Relaxed structures: Fr2AgGaF6

Biaxial strain was applied to Fr2AgGaF6 in the (111) plane. Positive strain is tensile. Indices refer to the conventional cell of the ordered crystal (Fm-3m). The atoms and the rest of the lattice relaxed, so that the only stress is the imposed one.

Fr2AgGaF6 (Fm-3m), relaxed in optB86b-vdW (VASP):
{"group": "Fm-3m", "cell": {"a": 8.905}, "sites": [["Ag", "4a", 0, 0, 0], ["F", "24e", 0, 0, 0.2824], ["Fr", "8c", 0.25, 0.25, 0.25], ["Ga", "4b", 0, 0, 0.5]]}

Fr2AgGaF6 (Fm-3m), relaxed in HSE03 (our DFT code):
{"group": "Fm-3m", "cell": {"a": 9.003}, "sites": [["Ag", "4a", 0, 0, 0], ["F", "24e", 0, 0, 0.2868], ["Fr", "8c", 0.25, 0.25, 0.25], ["Ga", "4b", 0, 0, 0.5]]}

Fr2AgGaF6 (Fm-3m), -1.5% biaxial strain in the (111) plane, relaxed in HSE06 (our DFT code):
{"group": "R-3m", "cell": {"a": 6.269, "c": 15.804}, "sites": [["Ag", "3a", 0, 0, 0], ["F", "18h", 0.0457, 0.5228, 0.2368], ["Fr", "6c", 0, 0, 0.2516], ["Ga", "3b", 0, 0, 0.5]]}

Fr2AgGaF6 (Fm-3m), -1.5% biaxial strain in the (111) plane, relaxed in PBEsol (our DFT code):
{"group": "R-3m", "cell": {"a": 6.168, "c": 15.588}, "sites": [["Ag", "3a", 0, 0, 0], ["F", "18h", 0.0401, 0.5201, 0.2379], ["Fr", "6c", 0, 0, 0.2517], ["Ga", "3b", 0, 0, 0.5]]}

Fr2AgGaF6 (Fm-3m), -1.5% biaxial strain in the (111) plane, relaxed in r2SCAN (our DFT code):
{"group": "R-3m", "cell": {"a": 6.201, "c": 15.663}, "sites": [["Ag", "3a", 0, 0, 0], ["F", "18h", 0.0429, 0.5215, 0.2374], ["Fr", "6c", 0, 0, 0.2518], ["Ga", "3b", 0, 0, 0.5]]}

Fr2AgGaF6 (Fm-3m), -1.5% biaxial strain in the (111) plane, relaxed in r2SCAN+D3(BJ)-ATM (our DFT code):
{"group": "R-3m", "cell": {"a": 6.178, "c": 15.608}, "sites": [["Ag", "3a", 0, 0, 0], ["F", "18h", 0.042, 0.521, 0.2375], ["Fr", "6c", 0, 0, 0.2519], ["Ga", "3b", 0, 0, 0.5]]}

Fr2AgGaF6 (Fm-3m), -1.5% biaxial strain in the (111) plane, relaxed in HSE03 (our DFT code):
{"group": "R-3m", "cell": {"a": 6.271, "c": 15.811}, "sites": [["Ag", "3a", 0, 0, 0], ["F", "18h", 0.0457, 0.5228, 0.2369], ["Fr", "6c", 0, 0, 0.2516], ["Ga", "3b", 0, 0, 0.5]]}

Fr2AgGaF6 (Fm-3m), -0.75% biaxial strain in the (111) plane, relaxed in HSE06 (our DFT code):
{"group": "R-3m", "cell": {"a": 6.317, "c": 15.695}, "sites": [["Ag", "3a", 0, 0, 0], ["F", "18h", 0.0474, 0.5237, 0.2373], ["Fr", "6c", 0, 0, 0.2509], ["Ga", "3b", 0, 0, 0.5]]}

Fr2AgGaF6 (Fm-3m), -0.75% biaxial strain in the (111) plane, relaxed in PBEsol (our DFT code):
{"group": "R-3m", "cell": {"a": 6.215, "c": 15.461}, "sites": [["Ag", "3a", 0, 0, 0], ["F", "18h", 0.0419, 0.521, 0.2385], ["Fr", "6c", 0, 0, 0.2508], ["Ga", "3b", 0, 0, 0.5]]}

Fr2AgGaF6 (Fm-3m), -0.75% biaxial strain in the (111) plane, relaxed in r2SCAN (our DFT code):
{"group": "R-3m", "cell": {"a": 6.248, "c": 15.541}, "sites": [["Ag", "3a", 0, 0, 0], ["F", "18h", 0.0448, 0.5224, 0.2379], ["Fr", "6c", 0, 0, 0.2509], ["Ga", "3b", 0, 0, 0.5]]}

Fr2AgGaF6 (Fm-3m), -0.75% biaxial strain in the (111) plane, relaxed in r2SCAN+D3(BJ)-ATM (our DFT code):
{"group": "R-3m", "cell": {"a": 6.225, "c": 15.485}, "sites": [["Ag", "3a", 0, 0, 0], ["F", "18h", 0.0439, 0.522, 0.238], ["Fr", "6c", 0, 0, 0.2509], ["Ga", "3b", 0, 0, 0.5]]}

Fr2AgGaF6 (Fm-3m), -0.75% biaxial strain in the (111) plane, relaxed in HSE03 (our DFT code):
{"group": "R-3m", "cell": {"a": 6.318, "c": 15.701}, "sites": [["Ag", "3a", 0, 0, 0], ["F", "18h", 0.0474, 0.5237, 0.2373], ["Fr", "6c", 0, 0, 0.2508], ["Ga", "3b", 0, 0, 0.5]]}

Fr2AgGaF6 (Fm-3m), +0.75% biaxial strain in the (111) plane, relaxed in HSE06 (our DFT code):
{"group": "R-3m", "cell": {"a": 6.413, "c": 15.487}, "sites": [["Ag", "3a", 0, 0, 0], ["F", "18h", 0.0508, 0.5254, 0.2381], ["Fr", "6c", 0, 0, 0.2493], ["Ga", "3b", 0, 0, 0.5]]}

Fr2AgGaF6 (Fm-3m), +0.75% biaxial strain in the (111) plane, relaxed in PBEsol (our DFT code):
{"group": "R-3m", "cell": {"a": 6.309, "c": 15.216}, "sites": [["Ag", "3a", 0, 0, 0], ["F", "18h", 0.0454, 0.5227, 0.2396], ["Fr", "6c", 0, 0, 0.2492], ["Ga", "3b", 0, 0, 0.5]]}

Fr2AgGaF6 (Fm-3m), +0.75% biaxial strain in the (111) plane, relaxed in r2SCAN (our DFT code):
{"group": "R-3m", "cell": {"a": 6.342, "c": 15.309}, "sites": [["Ag", "3a", 0, 0, 0], ["F", "18h", 0.0482, 0.5241, 0.2389], ["Fr", "6c", 0, 0, 0.2492], ["Ga", "3b", 0, 0, 0.5]]}

Fr2AgGaF6 (Fm-3m), +0.75% biaxial strain in the (111) plane, relaxed in r2SCAN+D3(BJ)-ATM (our DFT code):
{"group": "R-3m", "cell": {"a": 6.319, "c": 15.248}, "sites": [["Ag", "3a", 0, 0, 0], ["F", "18h", 0.0474, 0.5237, 0.2391], ["Fr", "6c", 0, 0, 0.2491], ["Ga", "3b", 0, 0, 0.5]]}

Fr2AgGaF6 (Fm-3m), +0.75% biaxial strain in the (111) plane, relaxed in HSE03 (our DFT code):
{"group": "R-3m", "cell": {"a": 6.414, "c": 15.493}, "sites": [["Ag", "3a", 0, 0, 0], ["F", "18h", 0.0507, 0.5254, 0.2381], ["Fr", "6c", 0, 0, 0.2494], ["Ga", "3b", 0, 0, 0.5]]}

Fr2AgGaF6 (Fm-3m), +1.5% biaxial strain in the (111) plane, relaxed in HSE06 (our DFT code):
{"group": "R-3m", "cell": {"a": 6.46, "c": 15.389}, "sites": [["Ag", "3a", 0, 0, 0], ["F", "18h", 0.0524, 0.5262, 0.2385], ["Fr", "6c", 0, 0, 0.2486], ["Ga", "3b", 0, 0, 0.5]]}

Fr2AgGaF6 (Fm-3m), +1.5% biaxial strain in the (111) plane, relaxed in PBEsol (our DFT code):
{"group": "R-3m", "cell": {"a": 6.356, "c": 15.1}, "sites": [["Ag", "3a", 0, 0, 0], ["F", "18h", 0.0471, 0.5236, 0.2401], ["Fr", "6c", 0, 0, 0.2484], ["Ga", "3b", 0, 0, 0.5]]}

Fr2AgGaF6 (Fm-3m), +1.5% biaxial strain in the (111) plane, relaxed in r2SCAN (our DFT code):
{"group": "R-3m", "cell": {"a": 6.389, "c": 15.199}, "sites": [["Ag", "3a", 0, 0, 0], ["F", "18h", 0.0499, 0.5249, 0.2394], ["Fr", "6c", 0, 0, 0.2484], ["Ga", "3b", 0, 0, 0.5]]}

Fr2AgGaF6 (Fm-3m), +1.5% biaxial strain in the (111) plane, relaxed in optB86b-vdW (VASP):
{"group": "R-3m", "cell": {"a": 6.391, "c": 15.198}, "sites": [["Ag", "3a", 0, 0, 0], ["F", "18h", 0.0467, 0.5233, 0.2402], ["Fr", "6c", 0, 0, 0.2483], ["Ga", "3b", 0, 0, 0.5]]}

Fr2AgGaF6 (Fm-3m), +1.5% biaxial strain in the (111) plane, relaxed in r2SCAN+D3(BJ)-ATM (our DFT code):
{"group": "R-3m", "cell": {"a": 6.366, "c": 15.137}, "sites": [["Ag", "3a", 0, 0, 0], ["F", "18h", 0.0491, 0.5246, 0.2396], ["Fr", "6c", 0, 0, 0.2482], ["Ga", "3b", 0, 0, 0.5]]}

Fr2AgGaF6 (Fm-3m), +1.5% biaxial strain in the (111) plane, relaxed in HSE03 (our DFT code):
{"group": "R-3m", "cell": {"a": 6.461, "c": 15.394}, "sites": [["Ag", "3a", 0, 0, 0], ["F", "18h", 0.0524, 0.5262, 0.2385], ["Fr", "6c", 0, 0, 0.2486], ["Ga", "3b", 0, 0, 0.5]]}

Fr2AgGaF6 (Fm-3m), +1.5% biaxial strain in the (111) plane, other dimensions held, relaxed in HSE06 (our DFT code):
{"group": "R-3m", "cell": {"a": 6.46, "c": 15.591}, "sites": [["Ag", "3a", 0, 0, 0], ["F", "18h", 0.0523, 0.5261, 0.2378], ["Fr", "6c", 0, 0, 0.2494], ["Ga", "3b", 0, 0, 0.5]]}

Fr2AgGaF6 (Fm-3m), +1.5% biaxial strain in the (111) plane, other dimensions held, relaxed in PBEsol (our DFT code):
{"group": "R-3m", "cell": {"a": 6.356, "c": 15.338}, "sites": [["Ag", "3a", 0, 0, 0], ["F", "18h", 0.0469, 0.5234, 0.2392], ["Fr", "6c", 0, 0, 0.2492], ["Ga", "3b", 0, 0, 0.5]]}

Fr2AgGaF6 (Fm-3m), +1.5% biaxial strain in the (111) plane, other dimensions held, relaxed in r2SCAN (our DFT code):
{"group": "R-3m", "cell": {"a": 6.389, "c": 15.42}, "sites": [["Ag", "3a", 0, 0, 0], ["F", "18h", 0.0495, 0.5247, 0.2385], ["Fr", "6c", 0, 0, 0.2492], ["Ga", "3b", 0, 0, 0.5]]}

Fr2AgGaF6 (Fm-3m), +1.5% biaxial strain in the (111) plane, other dimensions held, relaxed in r2SCAN+D3(BJ)-ATM (our DFT code):
{"group": "R-3m", "cell": {"a": 6.366, "c": 15.364}, "sites": [["Ag", "3a", 0, 0, 0], ["F", "18h", 0.0488, 0.5244, 0.2387], ["Fr", "6c", 0, 0, 0.2491], ["Ga", "3b", 0, 0, 0.5]]}

Fr2AgGaF6 (Fm-3m), +1.5% biaxial strain in the (111) plane, other dimensions held, relaxed in HSE03 (our DFT code):
{"group": "R-3m", "cell": {"a": 6.461, "c": 15.593}, "sites": [["Ag", "3a", 0, 0, 0], ["F", "18h", 0.0522, 0.5261, 0.2378], ["Fr", "6c", 0, 0, 0.2494], ["Ga", "3b", 0, 0, 0.5]]}
